Relaxed crystal structures

CaYMg (P4/nmm), relaxed in r2SCAN:
{"group": "P4/nmm", "origin": 2, "cell": {"a": 3.896, "c": 12.912}, "sites": [["Ca", "2c", 0.25, 0.25, 0.1131], ["Y", "2c", 0.25, 0.25, 0.414], ["Mg", "2c", 0.25, 0.25, 0.7267]]}

YMg2In3 (P4/mmm), relaxed in r2SCAN:
{"group": "P4/mmm", "cell": {"a": 4.603, "c": 13.32}, "sites": [["Y", "2g", 0, 0, 0.3322], ["Mg", "1a", 0, 0, 0], ["Mg", "1c", 0.5, 0.5, 0], ["Mg", "2h", 0.5, 0.5, 0.3325], ["In", "4i", 0, 0.5, 0.1611], ["In", "2e", 0, 0.5, 0.5]]}

YMg3Ga2 (P6/mmm), relaxed in r2SCAN:
{"group": "P6/mmm", "cell": {"a": 5.849, "c": 4.391}, "sites": [["Y", "1a", 0, 0, 0], ["Ga", "2c", "1/3", "2/3", 0], ["Mg", "3g", 0.5, 0, 0.5]]}

YMg2In3 (Immm), relaxed in r2SCAN:
{"group": "Immm", "cell": {"a": 4.7, "b": 8.694, "c": 14.892}, "sites": [["Y", "4i", 0, 0, 0.1284], ["In", "4g", 0, 0.3407, 0], ["Mg", "8l", 0, 0.2006, 0.3218], ["In", "4h", 0, 0.3399, 0.5], ["In", "4j", 0.5, 0, 0.2795]]}
